Relaxed crystal structures

Na3Mn2O5 (P-1), relaxed in r2SCAN+U:
{"group": "P-1", "cell": {"a": 5.316, "b": 6.032, "c": 7.059, "alpha": 100.28, "beta": 73.61, "gamma": 105.43}, "sites": [["Mn", "2i", 0.6961, 0.9488, 0.0909], ["Mn", "2i", 0.4958, 0.7411, 0.4865], ["Na", "2i", 0.2828, 0.5492, 0.9141], ["Na", "2i", 0.1103, 0.3562, 0.2902], ["Na", "2i", 0.914, 0.1514, 0.6911], ["O", "2i", 0.7404, 0.0368, 0.3824], ["O", "2i", 0.5823, 0.8769, 0.8453], ["O", "2i", 0.4446, 0.6931, 0.1999], ["O", "2i", 0.2528, 0.4623, 0.5772], ["O", "2i", 0.0051, 0.2021, 0.997]]}

Na3Mn2O5 (P-1), relaxed in r2SCAN+U:
{"group": "P-1", "cell": {"a": 5.275, "b": 6.172, "c": 6.972, "alpha": 75.84, "beta": 81.47, "gamma": 105.09}, "sites": [["Mn", "1a", 0, 0, 0], ["Mn", "1c", 0, 0.5, 0], ["Mn", "2i", 0.7973, 0.5904, 0.4019], ["Na", "2i", 0.5862, 0.1999, 0.8083], ["Na", "2i", 0.7837, 0.0883, 0.4191], ["Na", "2i", 0.6154, 0.7143, 0.8004], ["O", "2i", 0.7339, 0.6177, 0.1255], ["O", "2i", 0.7657, 0.1789, 0.0832], ["O", "2i", 0.0445, 0.9049, 0.2807], ["O", "2i", 0.9225, 0.5512, 0.6561], ["O", "2i", 0.4945, 0.298, 0.5043]]}

Na3Mn2O5 (P-1), relaxed in r2SCAN:
{"group": "P-1", "cell": {"a": 5.262, "b": 6.154, "c": 6.96, "alpha": 75.83, "beta": 81.43, "gamma": 105}, "sites": [["Mn", "1a", 0, 0, 0], ["Mn", "1c", 0, 0.5, 0], ["Mn", "2i", 0.7977, 0.5904, 0.4019], ["Na", "2i", 0.586, 0.2008, 0.8086], ["Na", "2i", 0.7835, 0.0883, 0.4191], ["Na", "2i", 0.6162, 0.7144, 0.8006], ["O", "2i", 0.7345, 0.6166, 0.1253], ["O", "2i", 0.7669, 0.1792, 0.0827], ["O", "2i", 0.0435, 0.9043, 0.28], ["O", "2i", 0.9233, 0.5519, 0.6555], ["O", "2i", 0.4945, 0.2995, 0.5044]]}

Na3Mn2O5 (C2/m), relaxed in r2SCAN+U:
{"group": "C2/m", "cell": {"a": 5.395, "b": 14.726, "c": 5.64, "beta": 110.67}, "sites": [["Na", "2a", 0, 0, 0], ["Mn", "4g", 0, 0.2013, 0], ["Mn", "4g", 0, 0.3989, 0], ["Na", "2d", 0, 0.5, 0.5], ["Na", "4h", 0, 0.0984, 0.5], ["Na", "4h", 0, 0.2949, 0.5], ["O", "4i", 0.3048, 0, 0.7937], ["O", "8j", 0.289, 0.1971, 0.7946], ["O", "8j", 0.2421, 0.3878, 0.8101]]}
